Crystal record: Fr2LiAgF6 (Fm-3m)

This crystal was derived from Fr2KAgF6 (Fm-3m; itself a constructed crystal) by replacing K by Li.

Structure relaxed by r2SCAN in our DFT code. Relaxed separately: the hybrid HSE06 (our DFT code) and PBEsol (our DFT code).

Computing times, on virtual CPUs of a shared AMD EPYC server
Method | k-points | One run
r2SCAN (our DFT code) | 6×6×6 | 23 s on 1 CPU
PBEsol (our DFT code) | 6×6×6 | 23 s on 1 CPU
OFR2 (VASP) | 6×6×6 | not given
r2SCAN+D3(BJ)-ATM (our DFT code) | 6×6×6 | 14 s on 1 CPU
HSE06 (our DFT code) | 6×6×6 | 32 s on 8 CPUs
One run is the wall time to compute the 10-atom cell from scratch, at fixed geometry with those k-points, plus any analysis of its bands, orbitals and charges, which differs between methods.

HSE06 tends to make a metal's bands too wide and its moments too large, so a GGA is often nearer to measurement. The density of states is a broadened average over interpolated bands, and can be 20% or more from the value at the Fermi level itself. A review of the runs doubts the density of states, as the average over energy may be far from the value at the Fermi level itself, and can even change the other way.

The crystal is cubic (Fm-3m). Its primitive cell in JSON:
{"lattice_angstrom": [[0.0, 4.4011, 4.4011], [4.4011, 0.0, 4.4011], [4.4011, 4.4011, 0.0]], "species": ["F", "F", "F", "F", "F", "F", "Li", "Ag", "Fr", "Fr"], "fractional": [[0.7417, 0.2583, 0.2583], [0.2583, 0.7417, 0.7417], [0.2583, 0.7417, 0.2583], [0.7417, 0.2583, 0.7417], [0.2583, 0.2583, 0.7417], [0.7417, 0.7417, 0.2583], [0.0, 0.0, 0.0], [0.5, 0.5, 0.5], [0.25, 0.25, 0.25], [0.75, 0.75, 0.75]]}

At 0 K, r2SCAN finds it unstable, with imaginary vibration at the zone centre (down to 258i cm⁻¹).

Formation energy (eV/atom): r2SCAN gives −2.229, HSE06 gives −1.954, PBEsol gives −2.047
Volume per atom (Å³): r2SCAN gives 17.05, HSE06 gives 17.44, PBEsol gives 16.72
Density of states at E_F (states/eV per atom): r2SCAN gives 0.91, HSE06 gives 0.82, PBEsol gives 0.89
Highest phonon at Γ (cm⁻¹): r2SCAN gives 370, HSE06 gives 323, PBEsol gives 372

It has no band gap in r2SCAN, and the states at the Fermi level are mainly F p and Ag d. It has none in HSE06 either.